Relaxed structures from a DFT study of these cases:
- the reaction O-H* + Ru(EtCp)2 → O-Ru(EtCp)* + EtCpH (Ru(EtCp)2 = bis(ethylcyclopentadienyl)ruthenium) at a full inhibitor layer of acetylacetone (enol) (bound by Hacac + OH* → C5H7O2* + H2O; 3.3 per nm²), less one molecule per cell, on amorphous HfO2 with 6.7 OH per nm²
- bis(ethylcyclopentadienyl)ruthenium adsorbed on a full inhibitor layer of acetylacetone (enol) (bound by Hacac + OH* → C5H7O2* + H2O; 3.3 per nm²), less one molecule per cell, on amorphous HfO2 with 6.7 OH per nm²
- the reaction [C5H7O2]* + Ru(EtCp)2 → EtCp* + [C5H7O2]Ru(EtCp)* (Ru(EtCp)2 = bis(ethylcyclopentadienyl)ruthenium) at a full inhibitor layer of acetylacetone (enol) (bound by Hacac + OH* → C5H7O2* + H2O; 3.3 per nm²) on amorphous HfO2 with 6.7 OH per nm²
- the reaction O-H* + Ru(EtCp)2 → O-Ru(EtCp)* + EtCpH (Ru(EtCp)2 = bis(ethylcyclopentadienyl)ruthenium) at a full inhibitor layer of acetylacetone (enol) (bound by Hacac + OH* → C5H7O2* + H2O; 3.3 per nm²) on amorphous HfO2 with 6.7 OH per nm²
- the reaction [C5H7O2]* + Ru(EtCp)2 → EtCp* + [C5H7O2]Ru(EtCp)* (Ru(EtCp)2 = bis(ethylcyclopentadienyl)ruthenium) at a full inhibitor layer of acetylacetone (enol) (bound by Hacac + OH* → C5H7O2* + H2O; 3.3 per nm²), less one molecule per cell, on amorphous HfO2 with 6.7 OH per nm²
- bis(ethylcyclopentadienyl)ruthenium adsorbed on a full inhibitor layer of acetylacetone (enol) (bound by Hacac + OH* → C5H7O2* + H2O; 3.3 per nm²) on amorphous HfO2 with 6.7 OH per nm²

They can include metastable forms and reference structures, such as a clean host or a free molecule. Learned potentials proposed many of the starting structures, and made any amorphous part.

A slab (C15H32Hf28O66), relaxed in r2SCAN+rVV10 with the first 49 atoms held:
141
Lattice="11.0452 0 0 -0.3012 10.8186 0 0 0 30" pbc="T T F"
H 3.936 6.808 6
O 4.147 7.473 6.655
H 0.503 1.544 7.021
H 2.618 3.776 7.005
O 1.034 0.885 7.479
O 1.971 3.436 7.627
H 6.892 8.544 7.691
O 1.544 9.102 7.87
O 9.528 8.735 8.066
Hf 3.057 7.979 8.209
H 4.377 10.627 8.22
O 2.018 6.307 8.3
O 4.565 9.685 8.312
O 6.901 8.257 8.61
Hf -0.088 9.996 8.559
O 10.165 4.413 8.75
Hf 2.333 1.742 8.914
O 4.261 1.958 8.916
Hf 1.026 4.792 8.981
H 6.879 6.044 8.958
O 9.872 0.572 9.287
O 6.962 5.309 9.578
O 7.571 2.533 9.751
Hf 8.725 8.243 9.782
O 1.72 0.124 9.932
Hf 5.617 9.168 10.042
O 1.548 3.061 10.13
Hf 8.717 4.309 10.109
O 3.958 7.954 10.117
Hf 5.618 2.347 10.356
O 9.403 6.454 10.389
O 10.53 9.066 10.431
O 5.564 0.263 10.567
Hf 8.797 1.012 10.78
O 7.66 9.826 10.836
O 0.983 5.385 10.872
O 5.046 4.194 10.951
O 6.887 7.56 10.973
O 9.74 2.813 11.216
Hf 6.206 5.764 11.69
O 1.466 8.172 11.661
Hf 0.733 10.249 11.7
Hf -0.152 6.857 11.828
Hf 0.517 3.438 11.92
O 7.726 4.499 11.956
O 4.279 2.079 12.061
O 6.846 1.814 12.203
Hf 3.387 7.977 12.179
O 5.192 9.052 12.168
O 9.976 0.18 12.259
O 1.013 1.496 12.36
O 4.184 6.155 12.379
O 10.287 5.043 12.596
O 2.797 10.202 12.605
Hf 5.13 0.314 12.682
Hf 7.366 8.684 12.747
Hf 4.056 3.938 12.821
O 9.417 8.116 12.772
O 2.066 4.098 13.156
O 6.808 6.869 13.477
O 6.665 10.458 13.493
Hf 7.423 3.198 13.587
O 5.797 4.372 13.599
O 0.441 9.924 13.721
O 0.397 6.861 13.904
Hf 10.761 1.083 13.984
O -0.038 3.157 14.185
O 8.846 1.781 14.275
O 3.002 8.111 14.26
O 3.846 2.77 14.614
Hf 10.257 5.14 14.579
O 4.409 0.168 14.666
Hf 10.123 8.622 14.707
Hf 2.231 10.116 14.741
O 8.289 4.769 14.759
O 7.941 8.749 14.817
H 5.05 6.302 15.044
Hf 7.871 0.186 15.123
O 1.53 1.223 15.099
O 6.525 1.927 15.054
Hf 1.922 3.323 15.062
O 3.221 5.252 15.301
Hf 7.502 6.676 15.427
Hf 1.863 6.845 15.367
O 9.599 10.539 15.395
O 9.556 6.863 15.611
O 0.786 4.981 15.84
O 0.965 8.651 15.834
O 5.479 6.35 15.917
Hf 4.829 1.674 16.04
O 6.224 10.807 16.648
H 6.473 3.93 16.788
O 3.163 0.059 16.881
O 3.047 3.101 16.928
O 5.543 3.664 16.869
H 6.082 9.915 16.987
Hf 4.133 5.117 17.064
H 0.51 0.108 17.229
O 7.705 5.334 17.205
O 7.432 8 17.211
O 2.775 6.829 17.261
H 2.67 2.924 17.799
H 0.766 9.428 17.889
C 2.493 0.2 17.978
H 2.641 7.412 18.009
C 0.793 10.507 18.053
O 5.074 1.51 18.234
C 8.163 7.951 18.249
H 9.148 9.819 18.193
C 8.291 5.51 18.314
H 9.37 3.699 18.557
O 5.164 6.267 18.623
C 8.646 6.767 18.815
O 3.11 4.58 18.942
C 8.49 9.275 18.879
H 7.588 9.879 18.983
H 0.337 10.764 19.007
C 3.013 0.818 19.118
H 7.706 3.631 19.119
C 8.598 4.262 19.091
C 4.305 1.362 19.215
H 5.498 8.777 19.41
C 4.709 6.832 19.661
H 9.214 6.823 19.734
H 8.99 9.173 19.842
H 2.396 0.813 20.006
C 2.838 5.277 19.973
H 8.942 4.469 20.103
H 0.772 4.889 20.2
C 5.481 8.005 20.184
C 3.543 6.423 20.335
H 6.517 7.706 20.353
C 4.828 1.825 20.546
H 5.027 2.898 20.485
H 5.783 1.332 20.744
C 1.684 4.791 20.796
H 1.813 3.727 21.005
H 5.053 8.414 21.097
H 3.244 6.96 21.225
H 4.138 1.627 21.365
H 1.568 5.342 21.727

A slab (C15H32Hf28O66), relaxed in r2SCAN+rVV10 with the first 49 atoms held:
141
Lattice="11.0452 0 0 -0.3012 10.8186 0 0 0 30" pbc="T T F"
H 3.936 6.808 6
O 4.147 7.473 6.655
H 0.503 1.544 7.021
H 2.618 3.776 7.005
O 1.034 0.885 7.479
O 1.971 3.436 7.627
H 6.892 8.544 7.691
O 1.544 9.102 7.87
O 9.528 8.735 8.066
Hf 3.057 7.979 8.209
H 4.377 10.627 8.22
O 2.018 6.307 8.3
O 4.565 9.685 8.312
O 6.901 8.257 8.61
Hf -0.088 9.996 8.559
O 10.165 4.413 8.75
Hf 2.333 1.742 8.914
O 4.261 1.958 8.916
Hf 1.026 4.792 8.981
H 6.879 6.044 8.958
O 9.872 0.572 9.287
O 6.962 5.309 9.578
O 7.571 2.533 9.751
Hf 8.725 8.243 9.782
O 1.72 0.124 9.932
Hf 5.617 9.168 10.042
O 1.548 3.061 10.13
Hf 8.717 4.309 10.109
O 3.958 7.954 10.117
Hf 5.618 2.347 10.356
O 9.403 6.454 10.389
O 10.53 9.066 10.431
O 5.564 0.263 10.567
Hf 8.797 1.012 10.78
O 7.66 9.826 10.836
O 0.983 5.385 10.872
O 5.046 4.194 10.951
O 6.887 7.56 10.973
O 9.74 2.813 11.216
Hf 6.206 5.764 11.69
O 1.466 8.172 11.661
Hf 0.733 10.249 11.7
Hf -0.152 6.857 11.828
Hf 0.517 3.438 11.92
O 7.726 4.499 11.956
O 4.279 2.079 12.061
O 6.846 1.814 12.203
Hf 3.387 7.977 12.179
O 5.192 9.052 12.168
O 9.976 0.18 12.26
O 1.014 1.496 12.36
O 4.185 6.155 12.38
O 10.287 5.043 12.597
O 2.797 10.203 12.607
Hf 5.132 0.315 12.682
Hf 7.366 8.683 12.747
Hf 4.056 3.937 12.821
O 9.416 8.115 12.773
O 2.066 4.098 13.158
O 6.808 6.869 13.478
O 6.666 10.457 13.494
Hf 7.424 3.198 13.587
O 5.797 4.37 13.6
O 0.441 9.923 13.721
O 0.395 6.862 13.905
Hf 10.761 1.083 13.984
O -0.038 3.156 14.185
O 8.847 1.781 14.277
O 3.003 8.112 14.261
O 3.845 2.77 14.616
Hf 10.257 5.14 14.58
O 4.411 0.17 14.664
Hf 10.123 8.622 14.708
Hf 2.233 10.118 14.738
O 8.289 4.768 14.761
O 7.94 8.747 14.819
H 5.048 6.316 15.044
Hf 7.872 0.185 15.124
O 1.53 1.222 15.1
O 6.527 1.928 15.057
Hf 1.921 3.323 15.063
O 3.222 5.254 15.301
Hf 7.504 6.676 15.427
Hf 1.862 6.846 15.366
O 9.6 10.539 15.395
O 9.557 6.862 15.614
O 0.787 4.981 15.84
O 0.965 8.652 15.834
O 5.477 6.359 15.917
Hf 4.831 1.676 16.041
O 6.223 10.806 16.649
H 6.469 3.935 16.78
O 3.173 0.065 16.883
O 3.044 3.109 16.933
O 5.54 3.667 16.865
H 6.075 9.912 16.981
Hf 4.134 5.122 17.063
H 0.524 0.127 17.248
O 7.692 5.333 17.201
O 7.442 7.998 17.214
O 2.766 6.826 17.262
H 2.668 2.932 17.805
H 0.779 9.43 17.867
C 2.51 0.196 17.986
H 2.618 7.399 18.015
C 0.81 10.504 18.06
O 5.085 1.518 18.235
H 9.189 9.782 18.214
C 8.257 5.497 18.323
C 8.162 7.939 18.259
H 9.261 3.643 18.571
O 5.163 6.286 18.617
C 8.621 6.749 18.832
C 8.504 9.259 18.889
O 3.125 4.587 18.954
H 7.614 9.885 18.968
H 0.359 10.739 19.022
C 3.036 0.8 19.129
H 7.6 3.651 19.142
C 8.519 4.243 19.105
C 4.325 1.353 19.221
H 5.496 8.804 19.343
C 4.695 6.869 19.638
H 9.175 6.795 19.76
H 8.981 9.152 19.863
H 2.426 0.783 20.022
C 2.839 5.3 19.969
H 8.875 4.442 20.115
C 5.452 8.06 20.143
H 0.79 4.82 20.188
C 3.526 6.465 20.311
H 6.481 7.766 20.357
H 4.962 2.9 20.519
C 4.851 1.812 20.553
H 5.847 1.393 20.708
C 1.694 4.812 20.803
H 4.996 8.501 21.027
H 1.876 3.773 21.088
H 3.214 7.016 21.187
H 4.201 1.54 21.383
H 1.533 5.416 21.695

A slab (C29H50Hf28O66Ru), relaxed in r2SCAN+rVV10 with the first 49 atoms held:
174
Lattice="11.0452 0 0 -0.3012 10.8186 0 0 0 32.5" pbc="T T F"
H 3.936 6.808 6
O 4.147 7.473 6.655
H 0.503 1.544 7.021
H 2.618 3.776 7.005
O 1.034 0.885 7.479
O 1.971 3.436 7.627
H 6.892 8.544 7.691
O 1.544 9.102 7.869
O 9.528 8.735 8.066
Hf 3.057 7.979 8.209
H 4.377 10.627 8.22
O 2.018 6.307 8.3
O 4.565 9.685 8.312
O 6.901 8.257 8.61
Hf -0.088 9.996 8.559
O 10.165 4.413 8.75
Hf 2.333 1.742 8.914
O 4.261 1.958 8.916
Hf 1.026 4.792 8.981
H 6.879 6.044 8.958
O 9.872 0.572 9.287
O 6.962 5.309 9.578
O 7.571 2.533 9.751
Hf 8.725 8.243 9.782
O 1.72 0.124 9.932
Hf 5.617 9.168 10.042
O 1.548 3.061 10.13
Hf 8.717 4.309 10.109
O 3.958 7.954 10.117
Hf 5.618 2.347 10.356
O 9.403 6.454 10.389
O 10.53 9.066 10.431
O 5.564 0.263 10.567
Hf 8.797 1.012 10.78
O 7.66 9.826 10.836
O 0.983 5.385 10.872
O 5.046 4.194 10.951
O 6.887 7.56 10.973
O 9.74 2.813 11.216
Hf 6.206 5.764 11.69
O 1.466 8.172 11.661
Hf 0.733 10.249 11.7
Hf -0.152 6.857 11.828
Hf 0.517 3.438 11.92
O 7.726 4.499 11.956
O 4.279 2.079 12.061
O 6.846 1.814 12.203
Hf 3.387 7.977 12.179
O 5.192 9.052 12.168
O 9.975 0.173 12.259
O 1.015 1.489 12.352
O 4.2 6.162 12.383
O 10.268 5.049 12.582
O 2.799 10.188 12.601
Hf 5.131 0.314 12.677
Hf 7.382 8.687 12.732
Hf 4.054 3.944 12.82
O 9.434 8.116 12.77
O 2.064 4.089 13.136
O 6.848 6.863 13.462
O 6.674 10.46 13.48
Hf 7.431 3.2 13.578
O 5.801 4.367 13.595
O 0.453 9.923 13.729
O 0.388 6.857 13.931
Hf 10.765 1.085 13.981
O -0.051 3.161 14.142
O 8.85 1.785 14.271
O 2.965 8.114 14.299
O 4.406 0.18 14.642
O 3.829 2.771 14.606
Hf 10.229 5.142 14.559
Hf 10.137 8.626 14.715
Hf 2.251 10.091 14.731
O 8.265 4.771 14.829
O 7.955 8.752 14.784
H 5.084 6.235 14.87
O 6.543 1.931 15.048
Hf 1.915 3.33 15.042
Hf 7.872 0.188 15.109
O 1.515 1.256 15.098
O 3.224 5.287 15.211
Hf 7.505 6.719 15.425
O 9.597 10.542 15.389
Hf 1.817 6.804 15.461
O 9.56 6.867 15.647
O 0.746 4.941 15.795
O 5.457 6.375 15.759
O 0.953 8.664 15.884
Hf 4.837 1.708 16.017
H 6.417 3.941 16.56
O 6.149 10.767 16.575
O 5.503 3.689 16.745
H 5.915 9.845 16.736
O 3.199 0.182 16.867
O 3.031 3.243 16.969
Hf 4.144 5.246 16.999
O 7.427 8.159 17.124
H 0.598 0.891 17.327
O 7.482 5.512 17.309
O 2.398 6.375 17.426
H 0.556 10.002 17.458
H 0.745 3.388 17.751
H 2.779 2.959 17.855
H 9.785 5.147 17.93
C 1.069 0.13 17.956
C 2.532 0.392 17.957
O 5.185 1.531 18.2
O 4.843 6.953 18.151
H 10.796 8.07 18.332
C 7.733 8.15 18.351
H 7.396 10.254 18.516
C 0.499 3.957 18.627
C 7.541 5.721 18.56
H 9.076 9.762 18.649
C 10.468 4.895 18.726
H 2.33 8.367 18.652
H 5.418 9.282 18.766
C 8.055 9.496 18.944
H 0.651 0.16 18.962
Ru 1.186 5.998 19.019
C 3.138 0.861 19.126
H 6.461 3.993 19.135
C 7.766 6.983 19.122
C 4.498 1.231 19.202
H 8.197 3.808 19.228
O 4.137 4.513 19.152
C 0.265 8.01 19.288
C 7.38 4.505 19.427
C 4.818 7.315 19.356
C 1.657 8.109 19.461
C 5.023 8.769 19.638
C 1.205 4.004 19.852
H 4.064 9.229 19.877
H 2.549 0.843 20.034
H 2.129 3.483 20.045
H 7.997 9.513 20.031
C 10.448 5.384 20.076
H 7.861 7.066 20.196
C 4.313 5.096 20.273
C 4.593 6.447 20.434
H 5.888 0.37 20.527
C 5.22 1.233 20.52
H 7.366 4.75 20.489
H 9.742 6.087 20.477
H 5.679 8.914 20.497
H 5.849 2.119 20.591
C 10.669 8.342 20.563
H 9.603 8.33 20.732
C 0.53 4.89 20.772
C 1.908 8.55 20.888
H 2.402 9.532 20.891
H 4.551 1.165 21.377
H 3.614 3.399 21.42
H 4.68 6.841 21.438
C 4.286 4.249 21.519
H 2.561 7.88 21.461
C 0.542 8.652 21.493
H 5.29 3.852 21.69
C 0.863 5.129 22.207
H 1.912 5.421 22.3
H 4.015 4.836 22.396
H 0.531 0.369 22.544
H 0.272 5.977 22.563
H 1.209 3.053 22.747
C 0.305 9.049 22.909
H 10.595 3.59 23.002
H 1.827 10.604 23.018
C 0.596 3.896 23.073
H 10.286 8.944 23.142
C 0.755 10.486 23.195
H 0.844 8.37 23.581
H 0.825 4.093 24.122
H 0.555 10.765 24.231

A slab (C22H40Hf28O66Ru), relaxed in r2SCAN+rVV10 with the first 49 atoms held:
157
Lattice="11.0452 0 0 -0.3012 10.8186 0 0 0 32.5" pbc="T T F"
H 3.936 6.808 6
O 4.147 7.473 6.655
H 0.503 1.544 7.021
H 2.618 3.776 7.005
O 1.034 0.885 7.479
O 1.971 3.436 7.627
H 6.892 8.544 7.691
O 1.544 9.102 7.869
O 9.528 8.735 8.066
Hf 3.057 7.979 8.209
H 4.377 10.627 8.22
O 2.018 6.307 8.3
O 4.565 9.685 8.312
O 6.901 8.257 8.61
Hf -0.088 9.996 8.559
O 10.165 4.413 8.75
Hf 2.333 1.742 8.914
O 4.261 1.958 8.916
Hf 1.026 4.792 8.981
H 6.879 6.044 8.958
O 9.872 0.572 9.287
O 6.962 5.309 9.578
O 7.571 2.533 9.751
Hf 8.725 8.243 9.782
O 1.72 0.124 9.932
Hf 5.617 9.168 10.042
O 1.548 3.061 10.13
Hf 8.717 4.309 10.109
O 3.958 7.954 10.117
Hf 5.618 2.347 10.356
O 9.403 6.454 10.389
O 10.53 9.066 10.431
O 5.564 0.263 10.567
Hf 8.797 1.012 10.78
O 7.66 9.826 10.836
O 0.983 5.385 10.872
O 5.046 4.194 10.951
O 6.887 7.56 10.973
O 9.74 2.813 11.216
Hf 6.206 5.764 11.69
O 1.466 8.172 11.661
Hf 0.733 10.249 11.7
Hf -0.152 6.857 11.828
Hf 0.517 3.438 11.92
O 7.726 4.499 11.956
O 4.279 2.079 12.061
O 6.846 1.814 12.203
Hf 3.387 7.977 12.179
O 5.192 9.052 12.168
O 9.969 0.174 12.262
O 1.009 1.49 12.354
O 4.197 6.159 12.383
O 10.277 5.045 12.588
O 2.798 10.197 12.604
Hf 5.133 0.315 12.681
Hf 7.375 8.686 12.738
Hf 4.054 3.941 12.828
O 9.427 8.114 12.769
O 2.063 4.073 13.137
O 6.838 6.864 13.468
O 6.67 10.457 13.487
Hf 7.43 3.2 13.583
O 5.802 4.365 13.603
O 0.447 9.925 13.72
O 0.397 6.854 13.921
Hf 10.76 1.084 13.979
O -0.049 3.161 14.166
O 8.847 1.786 14.281
O 2.995 8.119 14.283
O 3.835 2.754 14.621
Hf 10.253 5.143 14.567
O 4.416 0.161 14.659
Hf 10.138 8.627 14.702
Hf 2.243 10.103 14.732
O 8.284 4.776 14.797
O 7.953 8.748 14.799
H 5.107 6.232 14.882
O 6.527 1.921 15.047
Hf 7.874 0.185 15.117
O 1.516 1.234 15.096
Hf 1.909 3.318 15.05
O 3.232 5.251 15.179
Hf 7.511 6.703 15.427
Hf 1.868 6.829 15.427
O 9.601 10.541 15.39
O 9.567 6.87 15.636
O 0.771 4.962 15.831
O 5.47 6.341 15.779
O 0.952 8.657 15.847
Hf 4.831 1.681 16.033
O 6.22 10.8 16.638
H 6.444 3.901 16.678
O 5.523 3.646 16.831
O 3.168 0.115 16.868
O 2.995 3.196 16.94
H 6.081 9.89 16.931
Hf 4.133 5.181 16.957
H 0.52 0.377 17.211
O 7.413 8.096 17.167
O 7.579 5.422 17.264
O 2.611 6.589 17.337
H 10.595 6.736 17.478
H 0.694 9.605 17.689
H 2.664 3.013 17.828
C 2.492 0.265 17.961
C 0.767 10.654 17.988
O 5.097 1.503 18.236
H 10.749 4.231 18.33
O 5.043 6.609 18.329
C 7.844 8.037 18.36
C 7.709 5.607 18.51
C 10.84 6.44 18.489
H 4.509 9.14 18.494
H 9.151 9.691 18.458
H 7.487 10.115 18.786
C -0.119 5.104 18.94
H 0.618 0.015 18.964
H 8.196 3.58 18.987
C 8.246 9.352 18.973
C 3.045 0.795 19.126
O 3.495 4.517 19.064
C 7.96 6.856 19.089
C 4.377 1.238 19.226
Ru 1.84 6.041 19.166
H 6.534 4.036 19.283
C 4.514 7.187 19.317
C 7.568 4.387 19.372
H 0.214 8.387 19.517
C 4.729 8.66 19.451
C 0.185 7.309 19.552
H 5.782 8.843 19.68
H 2.449 0.745 20.028
H 8.456 9.27 20.04
H 8.233 6.904 20.135
C 3.41 5.129 20.234
H 4.106 9.101 20.227
C 0.273 5.131 20.322
C 3.735 6.523 20.292
H 7.807 4.585 20.416
C 5.029 1.366 20.576
H 5.586 2.302 20.629
H 5.756 0.555 20.673
C 0.455 6.497 20.716
H 0.405 4.268 20.959
H 2.664 3.4 21.234
H 3.531 7.048 21.218
H 4.318 1.299 21.398
C 3.273 4.276 21.454
H 4.264 3.932 21.765
H 1.381 7.887 22.028
C 0.707 7.027 22.088
H 9.95 8.231 22.184
H 2.84 4.835 22.283
H 1.208 6.27 22.697
H 9.756 6.604 22.834
C 10.444 7.448 22.763
H 10.623 7.83 23.77
